Relaxed structures from a DFT study of the aqueous cleavage of the Si-Ge bond of SiH2F-GeH3 (a cluster model of SiGe) by HF2⁻; 3 further explicit waters

They can include metastable forms and fragments. Learned potentials proposed many of the starting structures.

The reactants' complex (3 F, 1 Ge, 12 H, 3 O and 1 Si atoms, charge -1, singlet), relaxed in B3LYP-D4 in a continuum of water:
20
pbc="F F F"
F 1.13 3.389 -2.215
Si 1.129 1.822 -1.638
Ge -0.783 1.781 -0.209
F 0.143 -1.502 2.927
F 1.903 -0.904 1.601
O 1.208 -0.586 -0.904
O -1.156 -2.15 -0.971
O -2.161 -1.49 1.572
H 1.039 1.051 -2.895
H 2.449 1.753 -0.978
H -1.927 0.963 -0.839
H -0.451 1.166 1.163
H -1.301 3.218 0.024
H 1.013 -1.207 2.276
H 1.503 -0.702 0.039
H -0.34 -1.607 -1
H 1.885 -1.029 -1.439
H -1.546 -1.94 -0.094
H -1.327 -1.471 2.1
H -2.411 -0.558 1.479

The products' complex (3 F, 1 Ge, 12 H, 3 O and 1 Si atoms, charge -1, singlet), relaxed in B3LYP-D4 in a continuum of water:
20
pbc="F F F"
F -0.617 -2.044 0.837
Si 1.116 -2.281 0.589
Ge 1.556 1.987 0.061
F 2.803 -2.49 0.315
F 1.006 -1.336 -0.775
O -1.214 -0.652 -2.423
O -1.763 0.301 1.515
O -2.54 1.306 -0.919
H 1.376 -1.581 1.866
H 0.869 -3.729 0.406
H 2.804 1.311 -0.532
H 1.158 1.274 1.364
H 1.875 3.462 0.369
H -1.694 0.047 -1.923
H -0.472 -0.895 -1.842
H -1.029 0.854 1.827
H -2.271 0.989 -0.021
H -1.34 -0.558 1.287
H 0.398 1.918 -0.947
H -2.024 2.115 -1.056

An intermediate (3 F, 1 Ge, 12 H, 3 O and 1 Si atoms, charge -1, singlet), relaxed in B3LYP-D4 in a continuum of water:
20
pbc="F F F"
F -3.925 0.112 0.009
Si -2.322 -0.535 -0.262
Ge -1.339 1.591 0.264
F -0.623 -1.266 -0.566
F 0.56 -0.076 3.307
O 1.293 -1.226 1.3
O 3.027 0.167 -0.283
O 1.139 -0.113 -2.258
H -2.634 -0.883 -1.671
H -2.487 -1.561 0.798
H -1.759 2.063 1.68
H 0.206 1.649 0.222
H -1.847 2.691 -0.703
H 0.546 -1.291 0.657
H 0.862 -0.541 2.46
H 1.98 -0.698 0.815
H 3.077 1.106 -0.047
H 2.415 0.129 -1.059
H 0.457 -0.567 -1.713
H 1.375 -0.749 -2.95

An intermediate (3 F, 1 Ge, 12 H, 3 O and 1 Si atoms, charge -1, singlet), relaxed in B3LYP-D4 in a continuum of water:
20
pbc="F F F"
F -1.828 -0.685 2.576
Si -0.359 -0.076 2.254
Ge -0.604 -2.183 -0.761
F 0.036 0.637 3.652
F 2.123 0.915 1.6
O -2.086 0.837 -1.275
O 2.063 0.396 -0.754
O 0.288 2.063 -1.884
H 0.532 -1.214 2.033
H -0.544 0.955 1.235
H -0.542 -3.384 0.293
H -0.78 -3.133 -2.037
H 0.998 -2.097 -0.914
H 2.113 0.7 0.597
H -2.46 1.187 -0.451
H -1.737 -0.062 -1.027
H 1.412 1.02 -1.187
H 1.66 -0.494 -0.842
H -0.6 1.686 -1.653
H 0.314 2.932 -1.454

An intermediate (3 F, 1 Ge, 12 H, 3 O and 1 Si atoms, charge -1, singlet), relaxed in B3LYP-D4 in a continuum of water:
20
pbc="F F F"
F 1.833 -0.642 1.705
Si 2.348 0.766 0.709
Ge -1.351 0.477 -2.284
F 2.826 2.122 -0.219
F 1.149 1.652 1.443
O -0.835 -2.485 -0.835
O -1.564 0.864 1.356
O -0.569 -1.492 1.485
H 1.949 0.008 -0.493
H 3.647 0.716 1.412
H -2.18 1.021 -3.539
H -0.188 1.568 -2.406
H -2.201 1.345 -1.222
H -0.72 1.351 1.434
H -0.975 -1.663 -1.398
H -0.003 -2.87 -1.157
H -1.851 1.025 0.432
H -1.054 -0.581 1.436
H 0.4 -1.248 1.6
H -0.661 -1.933 0.545
